Relaxed crystal structures

Zn15SnS16 (P3m1), relaxed in r2SCANh:
{"group": "P3m1", "cell": {"a": 7.658, "c": 12.761}, "sites": [["Sn", "1c", "2/3", "1/3", 0.0176], ["Zn", "3d", 0.1651, 0.8349, -0.0004], ["S", "1c", "2/3", "1/3", 0.2414], ["S", "3d", 0.1654, 0.8346, 0.186], ["Zn", "1b", "1/3", "2/3", 0.2487], ["Zn", "3d", 0.8386, 0.1614, 0.2604], ["S", "1b", "1/3", "2/3", 0.4342], ["S", "3d", 0.8377, 0.1623, 0.4447], ["Zn", "1c", "2/3", "1/3", 0.4923], ["Zn", "3d", 0.169, 0.831, 0.5034], ["S", "1c", "2/3", "1/3", 0.6823], ["S", "3d", 0.1696, 0.8304, 0.6863], ["Zn", "1b", "1/3", "2/3", 0.7545], ["Zn", "3d", 0.8341, 0.1659, 0.7409], ["S", "1b", "1/3", "2/3", 0.94], ["S", "3d", 0.8439, 0.1561, 0.9246]]}

CaZn15S16 (P3m1), relaxed in r2SCANh:
{"group": "P3m1", "cell": {"a": 7.683, "c": 12.64}, "sites": [["Ca", "1c", "2/3", "1/3", 0.0105], ["Zn", "3d", 0.165, 0.835, -0.0008], ["S", "1c", "2/3", "1/3", 0.2175], ["S", "3d", 0.1659, 0.8341, 0.1873], ["Zn", "1b", "1/3", "2/3", 0.2492], ["Zn", "3d", 0.8372, 0.1628, 0.2577], ["S", "1b", "1/3", "2/3", 0.4354], ["S", "3d", 0.8351, 0.1649, 0.4426], ["Zn", "1c", "2/3", "1/3", 0.5001], ["Zn", "3d", 0.1683, 0.8317, 0.5017], ["S", "1c", "2/3", "1/3", 0.6872], ["S", "3d", 0.1688, 0.8312, 0.6861], ["Zn", "1b", "1/3", "2/3", 0.7532], ["Zn", "3d", 0.8353, 0.1647, 0.7448], ["S", "1b", "1/3", "2/3", 0.94], ["S", "3d", 0.8455, 0.1545, 0.9284]]}

TlCuZn14S16 (P3m1), relaxed in r2SCANh:
{"group": "P3m1", "cell": {"a": 7.655, "c": 12.561}, "sites": [["Tl", "1c", "2/3", "1/3", 0.0058], ["Zn", "3d", 0.1692, 0.8308, 0.0076], ["S", "1c", "2/3", "1/3", 0.2037], ["S", "3d", 0.1694, 0.8306, 0.1891], ["Cu", "1b", "1/3", "2/3", 0.2538], ["Zn", "3d", 0.8418, 0.1582, 0.2517], ["S", "1b", "1/3", "2/3", 0.4363], ["S", "3d", 0.8344, 0.1656, 0.4385], ["Zn", "1c", "2/3", "1/3", 0.4954], ["Zn", "3d", 0.17, 0.83, 0.4975], ["S", "1c", "2/3", "1/3", 0.6859], ["S", "3d", 0.1677, 0.8323, 0.6861], ["Zn", "1b", "1/3", "2/3", 0.7502], ["Zn", "3d", 0.8343, 0.1657, 0.7422], ["S", "1b", "1/3", "2/3", 0.9375], ["S", "3d", 0.8431, 0.1569, 0.9315]]}

LiTlZn14S16 (P3m1), relaxed in r2SCANh:
{"group": "P3m1", "cell": {"a": 7.672, "c": 12.581}, "sites": [["Tl", "1c", "2/3", "1/3", 0.0067], ["Zn", "3d", 0.1687, 0.8313, 0.0066], ["S", "1c", "2/3", "1/3", 0.2043], ["S", "3d", 0.1665, 0.8335, 0.1874], ["Li", "1b", "1/3", "2/3", 0.2532], ["Zn", "3d", 0.842, 0.158, 0.2518], ["S", "1b", "1/3", "2/3", 0.4411], ["S", "3d", 0.8345, 0.1655, 0.4388], ["Zn", "1c", "2/3", "1/3", 0.4954], ["Zn", "3d", 0.1696, 0.8304, 0.4986], ["S", "1c", "2/3", "1/3", 0.6857], ["S", "3d", 0.1674, 0.8326, 0.687], ["Zn", "1b", "1/3", "2/3", 0.75], ["Zn", "3d", 0.834, 0.166, 0.7424], ["S", "1b", "1/3", "2/3", 0.9375], ["S", "3d", 0.8426, 0.1574, 0.9313]]}

TlAgZn14S16 (P3m1), relaxed in r2SCANh:
{"group": "P3m1", "cell": {"a": 7.697, "c": 12.653}, "sites": [["Tl", "1c", "2/3", "1/3", 0.0082], ["Zn", "3d", 0.1683, 0.8317, 0.0042], ["S", "1c", "2/3", "1/3", 0.2051], ["S", "3d", 0.1613, 0.8387, 0.1837], ["Ag", "1b", "1/3", "2/3", 0.2623], ["Zn", "3d", 0.8418, 0.1582, 0.2521], ["S", "1b", "1/3", "2/3", 0.456], ["S", "3d", 0.8347, 0.1653, 0.4387], ["Zn", "1c", "2/3", "1/3", 0.4955], ["Zn", "3d", 0.167, 0.833, 0.5018], ["S", "1c", "2/3", "1/3", 0.685], ["S", "3d", 0.1665, 0.8335, 0.6893], ["Zn", "1b", "1/3", "2/3", 0.7497], ["Zn", "3d", 0.8334, 0.1666, 0.7435], ["S", "1b", "1/3", "2/3", 0.9372], ["S", "3d", 0.8415, 0.1585, 0.931]]}

CuZn10InS12 (P31m), relaxed in r2SCANh:
{"group": "P31m", "cell": {"a": 6.634, "c": 12.557}, "sites": [["In", "1a", 0, 0, -0.0004], ["Zn", "2b", "1/3", "2/3", 0.0038], ["S", "1a", 0, 0, 0.1945], ["S", "2b", "1/3", "2/3", 0.1865], ["Zn", "3c", 0.3417, 0, 0.2581], ["S", "3c", 0.3303, 0, 0.4385], ["Cu", "1a", 0, 0, 0.4985], ["Zn", "2b", "1/3", "2/3", 0.4913], ["S", "1a", 0, 0, 0.6855], ["S", "2b", "1/3", "2/3", 0.6827], ["Zn", "3c", 0.3318, 0, 0.7357], ["S", "3c", 0.3487, 0, 0.931]]}

CuZn10GaS12 (P31m), relaxed in r2SCANh:
{"group": "P31m", "cell": {"a": 6.587, "c": 12.477}, "sites": [["Ga", "1a", 0, 0, 0.0026], ["Zn", "2b", "1/3", "2/3", 0.0036], ["S", "1a", 0, 0, 0.1847], ["S", "2b", "1/3", "2/3", 0.1866], ["Zn", "3c", 0.3396, 0, 0.2567], ["S", "3c", 0.3298, 0, 0.438], ["Cu", "1a", 0, 0, 0.4978], ["Zn", "2b", "1/3", "2/3", 0.4929], ["S", "1a", 0, 0, 0.6834], ["S", "2b", "1/3", "2/3", 0.6866], ["Zn", "3c", 0.3282, 0, 0.7397], ["S", "3c", 0.3268, 0, 0.9365]]}

CuZn10GaS12 (P3), relaxed in r2SCANh:
{"group": "P3", "cell": {"a": 6.577, "c": 12.462}, "sites": [["Ga", "1a", 0, 0, -0.0033], ["Cu", "1b", "1/3", "2/3", 0.001], ["Zn", "1c", "2/3", "1/3", 0.0006], ["S", "1a", 0, 0, 0.1829], ["S", "1b", "1/3", "2/3", 0.1848], ["S", "1c", "2/3", "1/3", 0.1871], ["Zn", "3d", 0.3369, -0.0051, 0.2488], ["S", "3d", 0.333, 0.0002, 0.4364], ["Zn", "1a", 0, 0, 0.499], ["Zn", "1b", "1/3", "2/3", 0.5001], ["Zn", "1c", "2/3", "1/3", 0.4999], ["S", "1a", 0, 0, 0.686], ["S", "1b", "1/3", "2/3", 0.6883], ["S", "1c", "2/3", "1/3", 0.6879], ["Zn", "3d", 0.3315, 0.0004, 0.7506], ["S", "3d", 0.3281, -0.0023, 0.9386]]}

CuZn10GaS12 (Cm), relaxed in r2SCANh:
{"group": "Cm", "cell": {"a": 6.582, "b": 11.404, "c": 12.473, "beta": 89.97}, "sites": [["Ga", "2a", -0.0011, 0, 0.0072], ["Zn", "4b", 0.0001, 0.3329, 0.0098], ["S", "2a", 0.0036, 0, 0.1869], ["S", "4b", -0.001, 0.3353, 0.1904], ["Cu", "2a", 0.3341, 0, 0.2532], ["Zn", "4b", 0.8315, 0.1695, 0.2489], ["S", "2a", 0.3334, 0, 0.4368], ["S", "4b", 0.834, 0.1665, 0.4373], ["Zn", "2a", 0.0044, 0, 0.4963], ["Zn", "4b", -0.0017, 0.3354, 0.497], ["S", "2a", -0.0006, 0, 0.6866], ["S", "4b", 0, 0.3332, 0.6889], ["Zn", "2a", 0.3311, 0, 0.7471], ["Zn", "4b", 0.8341, 0.1658, 0.7469], ["S", "2a", 0.3265, 0, 0.9388], ["S", "4b", 0.8363, 0.1635, 0.9382]]}

TlCuZn10S12 (P3), relaxed in r2SCANh:
{"group": "P3", "cell": {"a": 6.639, "c": 12.575}, "sites": [["Tl", "1a", 0, 0, -0.0054], ["Cu", "1b", "1/3", "2/3", 0.0039], ["Zn", "1c", "2/3", "1/3", 0.0006], ["S", "1a", 0, 0, 0.198], ["S", "1b", "1/3", "2/3", 0.1864], ["S", "1c", "2/3", "1/3", 0.187], ["Zn", "3d", 0.3404, -0.0046, 0.2516], ["S", "3d", 0.3334, 0.0003, 0.4379], ["Zn", "1a", 0, 0, 0.5], ["Zn", "1b", "1/3", "2/3", 0.4986], ["Zn", "1c", "2/3", "1/3", 0.4983], ["S", "1a", 0, 0, 0.6878], ["S", "1b", "1/3", "2/3", 0.6843], ["S", "1c", "2/3", "1/3", 0.6839], ["Zn", "3d", 0.3363, 0.0007, 0.7462], ["S", "3d", 0.357, -0.0044, 0.9322]]}

TlCuZn14S16 (Cm), relaxed in r2SCANh:
{"group": "Cm", "cell": {"a": 13.252, "b": 7.661, "c": 12.551, "beta": 89.93}, "sites": [["Tl", "2a", -0.0062, 0, -0.0036], ["Cu", "2a", 0.5023, 0, 0.0042], ["Zn", "4b", 0.249, 0.2582, -0.0001], ["S", "2a", -0.0003, 0, 0.1991], ["S", "2a", 0.5003, 0, 0.1869], ["S", "4b", 0.2504, 0.2512, 0.1869], ["Zn", "2a", 0.1708, 0, 0.2508], ["Zn", "2a", 0.6643, 0, 0.2498], ["Zn", "4b", 0.9162, 0.2597, 0.2526], ["S", "2a", 0.1669, 0, 0.4375], ["S", "2a", 0.6668, 0, 0.4366], ["S", "4b", 0.9164, 0.2504, 0.439], ["Zn", "2a", -0.0003, 0, 0.4996], ["Zn", "2a", 0.5007, 0, 0.4998], ["Zn", "4b", 0.2493, 0.2511, 0.4993], ["S", "2a", -0.0007, 0, 0.6876], ["S", "2a", 0.5009, 0, 0.6858], ["S", "4b", 0.2489, 0.2514, 0.6855], ["Zn", "2a", 0.1673, 0, 0.7442], ["Zn", "2a", 0.6666, 0, 0.7531], ["Zn", "4b", 0.9154, 0.2522, 0.746], ["S", "2a", 0.1753, 0, 0.9327], ["S", "2a", 0.6648, 0, 0.9376], ["S", "4b", 0.9122, 0.2726, 0.9324]]}

TlCuZn10S12 (Cm), relaxed in r2SCANh:
{"group": "Cm", "cell": {"a": 6.637, "b": 11.49, "c": 12.598, "beta": 89.94}, "sites": [["Tl", "2a", -0.0027, 0, 0.0103], ["Zn", "4b", -0.0003, 0.3329, 0.0085], ["S", "2a", 0.0066, 0, 0.2055], ["S", "4b", 0.0005, 0.3348, 0.189], ["Cu", "2a", 0.3405, 0, 0.2561], ["Zn", "4b", 0.8293, 0.1721, 0.2518], ["S", "2a", 0.3338, 0, 0.438], ["S", "4b", 0.8334, 0.1669, 0.4384], ["Zn", "2a", 0.0043, 0, 0.4969], ["Zn", "4b", -0.0018, 0.3354, 0.4961], ["S", "2a", -0.0003, 0, 0.6876], ["S", "4b", 0.0001, 0.3333, 0.6846], ["Zn", "2a", 0.3349, 0, 0.7431], ["Zn", "4b", 0.8322, 0.1676, 0.7425], ["S", "2a", 0.3528, 0, 0.9322], ["S", "4b", 0.8221, 0.1774, 0.931]]}
